Relaxed structures from a DFT study of Ti on Ga's site at the coherent twin boundary on (111) in GaAs (F-43m); a rotation twin

They can include metastable forms, forms that only their symmetry keeps from distorting, and reference structures, such as a clean host or a free molecule. Many lattices were held, and may come from another functional. Learned potentials proposed many of the starting structures, and made any amorphous part.

A periodic cell with the fault and a point defect at one site (120 As, 119 Ga and 1 Ti atoms, charge +1), relaxed in r2SCAN:
240
Lattice="12.0318 -6.9465 0 0 13.8931 0 0 0 32.7749" pbc="T T T"
As 6.019 -3.474 2.434
As 10.021 -3.47 2.433
As 4.018 -0.004 2.431
As 8.024 -0.002 2.434
As 2.005 3.481 2.431
As 6.022 3.477 2.433
As 10.024 3.472 2.434
As 0.001 6.95 2.434
As 4.01 6.95 2.434
As 8.019 6.944 2.434
As 12.025 6.943 2.431
As 2.006 10.414 2.434
Ga 6.024 -1.162 3.249
Ga -0.001 2.316 3.219
Ga 4.013 2.317 3.219
Ga 2.006 5.797 3.249
Ga 10.02 5.785 3.249
Ga 2.006 12.734 3.219
Ga 10.031 -1.155 3.25
Ga 8.023 2.311 3.25
Ga 12.028 2.317 3.251
Ga 6.013 5.792 3.251
Ga 4.016 9.264 3.25
Ga 8.021 9.257 3.251
As 8.018 -4.628 5.708
As 12.02 -4.624 5.707
As 6.024 -1.161 5.707
As 10.024 -1.154 5.708
As 4.026 2.325 5.707
As 8.026 2.318 5.708
As 2.006 5.798 5.707
As 6.02 5.792 5.708
As 10.019 5.784 5.707
As 0.001 9.258 5.708
As 4.013 9.258 5.708
As 2.006 12.721 5.707
Ga 8.027 -2.318 6.548
Ga 10.028 1.158 6.549
Ga 8.016 4.628 6.548
Ga 2.007 8.111 6.548
Ga 6.017 8.105 6.549
Ga 4.04 -2.332 6.553
Ga 6.047 1.142 6.554
Ti 2.008 1.159 6.554
Ga 12.004 4.614 6.554
Ga 0 4.665 6.553
Ga 4.012 4.666 6.554
Ga 9.998 8.088 6.553
As 8.021 -2.315 9.011
As 12.029 -2.307 9.014
As 2.006 1.158 9.022
As 6.025 1.157 9.015
As 10.027 1.158 9.011
As 4.014 4.639 9.015
As 8.022 4.631 9.012
As 12.027 4.625 9.014
As 2.006 8.104 9.012
As 6.016 8.104 9.012
As 10.019 8.103 9.014
As 4.017 11.571 9.014
Ga 8.014 -4.627 9.841
Ga 12 -4.612 9.849
Ga 6.019 -1.16 9.842
Ga 10.019 -1.154 9.841
Ga 4.043 2.334 9.85
Ga 8.028 2.32 9.842
Ga 2.005 5.792 9.842
Ga 6.023 5.793 9.842
Ga 10.024 5.787 9.842
Ga 0 9.254 9.841
Ga 4.01 9.254 9.841
Ga 2.006 12.698 9.849
As 8.02 -4.631 12.289
As 2.006 -1.158 12.294
As 6.018 -1.159 12.289
As 10.026 -1.156 12.289
As 0 2.316 12.294
As 4.011 2.316 12.295
As 8.023 2.315 12.289
As 2.005 5.791 12.289
As 6.017 5.79 12.289
As 10.025 5.788 12.289
As -0.001 9.261 12.289
As 4.012 9.261 12.289
Ga 6.016 -3.474 13.111
Ga 10.021 -3.47 13.11
Ga 4.015 -0.003 13.11
Ga 8.021 0.001 13.111
Ga 2.005 3.478 13.11
Ga 6.021 3.476 13.11
Ga 10.027 3.473 13.111
Ga -0.001 6.946 13.111
Ga 4.011 6.946 13.111
Ga 8.021 6.947 13.111
Ga 12.028 6.944 13.109
Ga 2.005 10.413 13.11
As 6.016 -3.474 15.561
As 10.026 -3.474 15.56
As 0 0 15.559
As 4.011 0 15.56
As 8.021 0 15.561
As 2.005 3.473 15.56
As 6.016 3.473 15.56
As 10.027 3.473 15.561
As 0 6.947 15.561
As 4.011 6.946 15.561
As 8.021 6.947 15.561
As 2.006 10.42 15.56
Ga 10.026 -5.789 16.379
Ga 4.011 -2.316 16.379
Ga 8.02 -2.316 16.379
Ga 2.005 1.157 16.378
Ga 6.016 1.157 16.379
Ga 10.026 1.157 16.38
Ga 0 4.631 16.379
Ga 4.01 4.631 16.379
Ga 8.021 4.631 16.379
Ga 2.005 8.103 16.379
Ga 6.016 8.104 16.38
Ga 0 11.577 16.379
As 10.026 -5.789 18.831
As 4.01 -2.316 18.831
As 8.021 -2.316 18.831
As 2.005 1.158 18.83
As 6.016 1.158 18.831
As 10.026 1.157 18.832
As -0.001 4.631 18.831
As 4.01 4.631 18.831
As 8.021 4.631 18.831
As 2.005 8.104 18.831
As 6.015 8.104 18.832
As 0 11.577 18.831
Ga 8.02 -4.632 19.649
Ga 2.004 -1.158 19.648
Ga 6.015 -1.159 19.648
Ga 10.026 -1.158 19.649
Ga 0 2.315 19.648
Ga 4.01 2.315 19.648
Ga 8.02 2.315 19.649
Ga 2.004 5.788 19.648
Ga 6.015 5.788 19.649
Ga 10.026 5.789 19.648
Ga -0.001 9.261 19.649
Ga 4.01 9.262 19.649
As 8.021 -4.631 22.101
As 2.005 -1.158 22.1
As 6.016 -1.158 22.101
As 10.026 -1.158 22.101
As 0 2.315 22.1
As 4.011 2.315 22.101
As 8.021 2.315 22.101
As 2.005 5.789 22.101
As 6.016 5.788 22.101
As 10.026 5.789 22.101
As 0 9.261 22.101
As 4.01 9.262 22.101
Ga 6.015 -3.474 22.923
Ga 10.026 -3.474 22.922
Ga 0 0 22.922
Ga 4.01 0 22.922
Ga 8.02 0 22.922
Ga 2.005 3.473 22.922
Ga 6.015 3.473 22.923
Ga 10.026 3.473 22.922
Ga -0.001 6.946 22.923
Ga 4.01 6.946 22.923
Ga 8.021 6.946 22.922
Ga 2.005 10.419 22.922
As 6.016 -3.473 25.392
As 10.026 -3.473 25.391
As 0 0 25.391
As 4.011 0 25.391
As 8.021 0 25.391
As 2.005 3.473 25.391
As 6.016 3.473 25.392
As 10.027 3.473 25.391
As 0 6.946 25.391
As 4.011 6.946 25.391
As 8.022 6.947 25.391
As 2.006 10.419 25.391
Ga 8.022 -4.631 26.207
Ga 2.006 -1.158 26.206
Ga 6.016 -1.158 26.207
Ga 10.027 -1.157 26.207
Ga 0 2.316 26.206
Ga 4.011 2.316 26.207
Ga 8.022 2.316 26.207
Ga 2.006 5.789 26.207
Ga 6.017 5.789 26.207
Ga 10.027 5.789 26.207
Ga 0.001 9.262 26.207
Ga 4.011 9.262 26.207
As 8.021 -4.631 28.663
As 2.006 -1.158 28.662
As 6.016 -1.158 28.664
As 10.026 -1.158 28.663
As 0 2.316 28.662
As 4.011 2.315 28.663
As 8.022 2.315 28.663
As 2.006 5.789 28.664
As 6.016 5.789 28.663
As 10.026 5.788 28.664
As 0 9.262 28.663
As 4.011 9.262 28.663
Ga 10.027 -5.789 29.474
Ga 4.011 -2.316 29.474
Ga 8.022 -2.316 29.476
Ga 2.005 1.158 29.474
Ga 6.017 1.158 29.474
Ga 10.027 1.158 29.475
Ga 0 4.631 29.474
Ga 4.011 4.631 29.474
Ga 8.021 4.63 29.476
Ga 2.006 8.105 29.476
Ga 6.016 8.105 29.476
Ga 0 11.578 29.474
As 4.012 -2.316 31.934
As 8.022 -2.316 31.936
As 2.006 1.158 31.934
As 6.018 1.157 31.935
As 10.027 1.158 31.935
As 0 4.633 31.934
As 4.011 4.633 31.935
As 8.021 4.631 31.936
As 12.03 4.63 31.934
As 2.006 8.105 31.936
As 6.016 8.104 31.935
As 10.025 8.103 31.934
Ga 6.018 -3.474 32.748
Ga 10.029 -3.474 32.745
Ga 0 0 32.741
Ga 4.012 0 32.742
Ga 8.023 -0.001 32.748
Ga 2.006 3.474 32.742
Ga 6.015 3.472 32.744
Ga 10.026 3.472 32.748
Ga 0 6.948 32.748
Ga 4.011 6.948 32.748
Ga 8.02 6.946 32.748
Ga 2.006 10.422 32.745

A periodic cell with the fault and a point defect at one site (120 As, 119 Ga and 1 Ti atoms, charge +1), relaxed in r2SCAN:
240
Lattice="12.0318 -6.9465 0 0 13.8931 0 0 0 32.7749" pbc="T T T"
As 12.03 -6.946 2.435
As 6.015 -3.473 2.437
As 10.025 -3.472 2.437
As 4.009 0 2.435
As 8.021 0 2.436
As 12.03 0.001 2.437
As 2.004 3.474 2.435
As 6.015 3.474 2.434
As 10.026 3.474 2.436
As 4.009 6.948 2.435
As 8.02 6.948 2.436
As 2.004 10.42 2.437
Ga 8.02 -4.63 3.249
Ga 2.004 -1.156 3.245
Ga 6.016 -1.156 3.246
Ga 10.026 -1.157 3.248
Ga -0.001 2.316 3.245
Ga 4.01 2.316 3.242
Ga 8.02 2.316 3.245
Ga 2.005 5.79 3.245
Ga 6.014 5.79 3.245
Ga 10.025 5.79 3.248
Ga -0.001 9.263 3.249
Ga 4.01 9.264 3.248
As 8.02 -4.631 5.709
As 12.023 -4.627 5.709
As 6.015 -1.166 5.709
As 10.024 -1.157 5.708
As 4.009 2.316 5.706
As 8.027 2.319 5.709
As 12.03 2.316 5.709
As 1.998 5.793 5.709
As 6.021 5.793 5.709
As 10.027 5.789 5.707
As 4.009 9.261 5.708
As 2.004 12.727 5.709
Ga 8.024 -2.318 6.531
Ga 12.027 -2.313 6.53
Ga 1.995 1.152 6.503
Ga 6.025 1.152 6.503
Ga 10.029 1.156 6.531
Ga 4.01 4.642 6.503
Ga 8.025 4.633 6.53
Ga 12.028 4.629 6.531
Ga 2.004 8.108 6.531
Ga 6.015 8.108 6.531
Ga 10.023 8.103 6.531
Ga 4.01 11.573 6.53
As 8.027 -2.321 9.002
As 12.024 -2.312 9.001
As 1.974 1.14 9.001
As 6.046 1.14 9
As 10.033 1.154 9.003
As 8.029 4.635 9.001
As 12.026 4.626 9.002
As 4.01 4.665 9
As 2.004 8.112 9.002
As 6.017 8.111 9.003
As 10.019 8.1 9.002
As 4.011 11.569 9.002
Ga 8.021 -4.632 9.84
Ga 11.995 -4.614 9.846
Ga 6.019 -1.199 9.845
Ga 10.021 -1.156 9.839
Ti 4.011 2.314 9.786
Ga 8.057 2.332 9.845
Ga 1.972 5.811 9.845
Ga 6.049 5.81 9.845
Ga 10.032 5.791 9.84
Ga 0 9.262 9.84
Ga 4.01 9.255 9.839
Ga 2.002 12.695 9.846
As 8.022 -4.632 12.288
As 12.026 -4.636 12.291
As 6.023 -1.163 12.291
As 10.028 -1.16 12.288
As 4.011 2.314 12.269
As 8.029 2.311 12.291
As 2.006 5.795 12.291
As 6.018 5.795 12.291
As 10.027 5.787 12.288
As 0.001 9.261 12.288
As 4.012 9.262 12.288
As 2 12.729 12.291
Ga 10.021 -3.472 13.115
Ga 4.011 -0.029 13.113
Ga 8.027 -0.004 13.115
Ga 12.027 0.002 13.114
Ga 1.982 3.486 13.113
Ga 6.04 3.486 13.113
Ga 10.033 3.475 13.115
Ga 8.027 6.949 13.115
Ga 12.027 6.942 13.114
Ga 4.011 6.951 13.115
Ga 2.006 10.412 13.115
Ga 6.017 10.412 13.114
As 6.019 -3.475 15.563
As 10.027 -3.475 15.563
As 4.012 0.001 15.561
As 8.025 -0.002 15.563
As 2.009 3.471 15.561
As 6.015 3.47 15.561
As 10.029 3.471 15.563
As 0.002 6.946 15.563
As 4.012 6.947 15.563
As 8.023 6.946 15.563
As 2.006 10.418 15.563
As 0 13.891 15.563
Ga 10.028 -5.79 16.385
Ga 8.022 -2.317 16.385
Ga 12.03 -2.315 16.38
Ga 2.003 1.154 16.381
Ga 6.02 1.154 16.381
Ga 10.028 1.156 16.385
Ga 4.012 4.633 16.381
Ga 8.025 4.631 16.38
Ga 2.006 8.103 16.385
Ga 6.017 8.103 16.385
Ga 0.001 11.576 16.385
Ga 4.012 11.572 16.38
As 10.028 -5.79 18.835
As 4.012 -2.315 18.831
As 8.023 -2.317 18.835
As 2.008 1.157 18.832
As 6.017 1.157 18.832
As 10.028 1.156 18.835
As 0.003 4.629 18.831
As 4.012 4.629 18.832
As 8.021 4.629 18.831
As 2.007 8.104 18.835
As 6.017 8.103 18.835
As 0.001 11.576 18.835
Ga 8.022 -4.632 19.654
Ga 2.006 -1.159 19.652
Ga 6.018 -1.159 19.652
Ga 10.029 -1.159 19.652
Ga 0.001 2.314 19.652
Ga 4.012 2.314 19.652
Ga 8.022 2.314 19.652
Ga 2.007 5.788 19.652
Ga 6.016 5.787 19.652
Ga 10.027 5.787 19.652
Ga 0.001 9.26 19.654
Ga 4.012 9.262 19.652
As 8.022 -4.632 22.104
As 2.006 -1.158 22.102
As 6.016 -1.158 22.103
As 10.028 -1.159 22.103
As 0.001 2.315 22.102
As 4.011 2.315 22.102
As 8.021 2.315 22.103
As 2.006 5.788 22.103
As 6.016 5.788 22.103
As 10.026 5.788 22.103
As 0.001 9.261 22.104
As 4.011 9.263 22.103
Ga 6.016 -3.474 22.927
Ga 10.027 -3.474 22.926
Ga 0 -0.001 22.926
Ga 4.011 0 22.926
Ga 8.022 -0.001 22.925
Ga 2.006 3.472 22.926
Ga 6.016 3.473 22.927
Ga 10.026 3.472 22.926
Ga 0.001 6.946 22.927
Ga 4.011 6.946 22.925
Ga 8.021 6.946 22.926
Ga 2.005 10.42 22.926
As 6.016 -3.473 25.393
As 10.027 -3.473 25.393
As 0 0 25.393
As 4.011 0 25.393
As 8.022 0 25.393
As 2.006 3.474 25.393
As 6.016 3.474 25.393
As 10.027 3.474 25.393
As 0 6.947 25.394
As 4.011 6.947 25.393
As 8.021 6.947 25.393
As 2.006 10.42 25.393
Ga 8.022 -4.63 26.211
Ga 2.006 -1.157 26.211
Ga 6.017 -1.157 26.211
Ga 10.027 -1.157 26.211
Ga 0 2.316 26.211
Ga 4.011 2.316 26.211
Ga 8.022 2.316 26.211
Ga 2.006 5.79 26.211
Ga 6.016 5.79 26.211
Ga 10.027 5.79 26.211
Ga 0.001 9.263 26.211
Ga 4.011 9.263 26.211
As 8.02 -4.63 28.665
As 2.004 -1.157 28.665
As 6.015 -1.157 28.665
As 10.025 -1.157 28.665
As -0.001 2.317 28.665
As 4.009 2.316 28.665
As 8.02 2.316 28.665
As 2.005 5.79 28.665
As 6.015 5.79 28.665
As 10.025 5.79 28.665
As -0.001 9.263 28.665
As 4.009 9.263 28.665
Ga 10.026 -5.788 29.48
Ga 4.01 -2.315 29.479
Ga 8.02 -2.314 29.48
Ga 2.004 1.159 29.479
Ga 6.015 1.159 29.479
Ga 10.026 1.159 29.48
Ga -0.001 4.633 29.479
Ga 4.01 4.632 29.479
Ga 8.02 4.632 29.479
Ga 2.004 8.106 29.48
Ga 6.015 8.106 29.479
Ga -0.001 11.579 29.479
As 10.025 -5.788 31.938
As 4.009 -2.315 31.937
As 8.02 -2.315 31.938
As 12.03 -2.314 31.937
As 2.004 1.159 31.937
As 6.015 1.159 31.937
As 10.025 1.159 31.938
As 4.009 4.632 31.937
As 8.02 4.632 31.937
As 12.03 4.632 31.938
As 2.004 8.106 31.938
As 6.015 8.106 31.938
Ga -0.001 0.001 32.75
Ga 4.01 0.001 32.749
Ga 2.004 3.475 32.749
Ga 6.015 3.475 32.749
Ga 4.01 6.948 32.75
Ga 6.015 -3.472 32.751
Ga 10.026 -3.472 32.751
Ga 8.02 0.001 32.75
Ga 10.025 3.474 32.751
Ga -0.001 6.948 32.751
Ga 8.02 6.948 32.751
Ga 2.004 10.421 32.751

A periodic cell with the fault and a point defect at one site (120 As, 119 Ga and 1 Ti atoms, charge +1), relaxed in r2SCAN:
240
Lattice="12.0318 -6.9465 0 0 13.8931 0 0 0 32.7749" pbc="T T T"
As 10.022 -3.473 2.438
As 4.01 -0.022 2.434
As 8.029 -0.006 2.437
As 12.028 0.002 2.438
As 1.989 3.481 2.434
As 6.033 3.482 2.435
As 10.031 3.474 2.438
As 8.025 6.948 2.438
As 12.024 6.941 2.436
As 4.011 6.954 2.437
As 2.005 10.414 2.438
As 6.017 10.414 2.438
Ga 8.021 -4.632 3.272
Ga 12.002 -4.649 3.276
Ga 6.046 -1.177 3.276
Ga 10.033 -1.162 3.271
Ti 4.011 2.313 3.26
Ga 8.051 2.297 3.277
Ga 2.005 5.823 3.276
Ga 6.016 5.822 3.276
Ga 10.02 5.785 3.271
Ga 0 9.261 3.272
Ga 4.011 9.268 3.271
Ga 1.975 12.716 3.276
As 8.021 -4.631 5.72
As 12.025 -4.628 5.723
As 6.015 -1.165 5.724
As 10.025 -1.157 5.72
As 4.01 2.316 5.731
As 8.027 2.319 5.724
As 1.998 5.792 5.723
As 6.022 5.793 5.723
As 10.027 5.79 5.72
As 0 9.262 5.72
As 4.01 9.261 5.72
As 2.005 12.728 5.723
Ga 8.026 -2.319 6.552
Ga 12.026 -2.312 6.553
Ga 1.976 1.141 6.56
Ga 6.045 1.141 6.56
Ga 10.032 1.155 6.552
Ga 8.027 4.635 6.553
Ga 12.026 4.628 6.552
Ga 4.011 4.666 6.561
Ga 2.005 8.111 6.552
Ga 6.016 8.111 6.552
Ga 10.021 8.102 6.552
Ga 4.01 11.571 6.553
As 10.024 -5.788 9.014
As 8.02 -2.315 9.014
As 12.028 -2.313 9.014
As 2.003 1.158 9.018
As 6.016 1.158 9.018
As 10.026 1.159 9.014
As 4.009 4.634 9.018
As 8.022 4.633 9.014
As 12.03 4.631 9.014
As 2.004 8.106 9.014
As 6.015 8.106 9.013
As 4.009 11.576 9.014
Ga 8.02 -4.63 9.838
Ga 12.025 -4.627 9.837
Ga 6.014 -1.162 9.837
Ga 10.023 -1.156 9.838
Ga 4.009 2.317 9.836
Ga 8.025 2.319 9.837
Ga 12.03 2.316 9.838
Ga 1.999 5.792 9.837
Ga 6.019 5.793 9.837
Ga 10.027 5.791 9.838
Ga 4.009 9.261 9.838
Ga 2.004 12.731 9.837
As 8.02 -4.629 12.286
As 2.004 -1.155 12.285
As 6.015 -1.155 12.285
As 10.026 -1.156 12.286
As -0.001 2.317 12.285
As 4.01 2.318 12.284
As 8.02 2.317 12.285
As 2.005 5.791 12.285
As 6.015 5.791 12.285
As 10.026 5.791 12.286
As -0.001 9.264 12.286
As 4.01 9.264 12.286
Ga 12.03 -6.945 13.105
Ga 6.015 -3.472 13.104
Ga 10.025 -3.471 13.104
Ga 4.01 0.002 13.103
Ga 8.021 0.002 13.104
Ga 2.004 3.475 13.103
Ga 6.015 3.475 13.104
Ga 10.026 3.475 13.104
Ga -0.001 6.948 13.105
Ga 4.01 6.949 13.104
Ga 8.02 6.949 13.104
Ga 2.004 10.421 13.104
As 6.016 -3.471 15.556
As 10.027 -3.472 15.556
As -0.001 0.002 15.556
As 4.01 0.003 15.555
As 8.021 0.002 15.556
As 2.005 3.475 15.555
As 6.015 3.475 15.556
As 10.026 3.475 15.556
As 0 6.948 15.556
As 4.01 6.949 15.556
As 8.02 6.948 15.556
As 2.005 10.423 15.556
Ga 10.026 -5.787 16.373
Ga 4.01 -2.313 16.373
Ga 8.021 -2.314 16.373
Ga 2.005 1.159 16.373
Ga 6.015 1.159 16.373
Ga 10.026 1.159 16.373
Ga 0 4.633 16.373
Ga 4.01 4.633 16.373
Ga 8.02 4.633 16.373
Ga 2.005 8.107 16.373
Ga 6.015 8.106 16.373
Ga -0.001 11.579 16.373
As 10.027 -5.788 18.827
As 4.011 -2.314 18.827
As 8.022 -2.314 18.827
As 2.006 1.159 18.827
As 6.016 1.159 18.827
As 10.027 1.159 18.827
As 0.001 4.632 18.827
As 4.011 4.632 18.827
As 8.021 4.632 18.827
As 2.006 8.106 18.827
As 6.016 8.105 18.827
As 0 11.579 18.827
Ga 8.021 -4.63 19.642
Ga 2.005 -1.157 19.643
Ga 6.016 -1.157 19.642
Ga 10.027 -1.157 19.642
Ga 0 2.316 19.643
Ga 4.011 2.316 19.643
Ga 8.021 2.316 19.643
Ga 2.006 5.79 19.643
Ga 6.016 5.789 19.643
Ga 10.026 5.789 19.642
Ga 0 9.263 19.642
Ga 4.011 9.263 19.642
As 8.022 -4.631 22.097
As 2.006 -1.158 22.097
As 6.017 -1.158 22.097
As 10.028 -1.158 22.097
As 0.001 2.315 22.097
As 4.012 2.315 22.098
As 8.022 2.315 22.097
As 2.007 5.788 22.097
As 6.017 5.788 22.097
As 10.027 5.788 22.097
As 0.001 9.262 22.097
As 4.012 9.262 22.096
Ga 6.017 -3.474 22.916
Ga 10.027 -3.474 22.917
Ga 0 -0.001 22.917
Ga 4.012 -0.001 22.917
Ga 8.023 -0.001 22.917
Ga 2.006 3.473 22.918
Ga 6.017 3.473 22.917
Ga 10.027 3.472 22.917
Ga 0.001 6.946 22.917
Ga 4.012 6.946 22.917
Ga 8.022 6.946 22.917
Ga 2.006 10.419 22.917
As 6.018 -3.475 25.388
As 10.028 -3.475 25.388
As 0.001 -0.002 25.389
As 4.012 -0.001 25.389
As 8.023 -0.002 25.389
As 2.007 3.472 25.389
As 6.017 3.472 25.389
As 10.028 3.472 25.388
As 0.002 6.946 25.388
As 4.012 6.946 25.389
As 8.023 6.946 25.388
As 2.007 10.419 25.388
Ga 8.023 -4.632 26.203
Ga 2.007 -1.159 26.203
Ga 6.018 -1.159 26.203
Ga 10.029 -1.159 26.204
Ga 0.001 2.314 26.203
Ga 4.013 2.314 26.203
Ga 8.023 2.314 26.203
Ga 2.007 5.788 26.203
Ga 6.018 5.788 26.203
Ga 10.028 5.787 26.204
Ga 0.002 9.261 26.204
Ga 4.013 9.262 26.204
As 8.022 -4.633 28.661
As 6.018 -1.161 28.661
As 10.027 -1.159 28.662
As -0.001 2.314 28.662
As 4.012 2.314 28.662
As 8.024 2.313 28.662
As 2.006 5.789 28.661
As 6.018 5.789 28.661
As 10.028 5.787 28.662
As 0.001 9.26 28.661
As 4.012 9.26 28.662
As 2.005 12.732 28.661
Ga 4.012 -2.316 29.471
Ga 8.024 -2.318 29.476
Ga 2.005 1.155 29.467
Ga 6.019 1.155 29.468
Ga 10.03 1.156 29.475
Ga 0.002 4.629 29.471
Ga 4.012 4.631 29.468
Ga 8.022 4.629 29.471
Ga 2.006 8.104 29.476
Ga 6.018 8.105 29.475
Ga 10.026 8.102 29.476
Ga 0 11.575 29.476
As 8.024 -2.318 31.937
As 12.026 -2.314 31.936
As 1.999 1.152 31.932
As 6.023 1.152 31.932
As 10.029 1.155 31.936
As 4.011 4.637 31.932
As 8.028 4.633 31.935
As 12.03 4.628 31.936
As 2.006 8.105 31.937
As 6.016 8.105 31.936
As 10.025 8.101 31.937
As 4.011 11.568 31.935
Ga 4.011 -0.004 32.718
Ga 2.004 3.473 32.719
Ga 6.019 3.473 32.719
Ga 6.021 -3.473 32.754
Ga 10.026 -3.479 32.754
Ga 8.029 -0.005 32.752
Ga 10.028 3.467 32.754
Ga 0.004 6.948 32.754
Ga 8.018 6.948 32.754
Ga 12.025 6.941 32.752
Ga 4.012 6.954 32.753
Ga 2.002 10.42 32.754
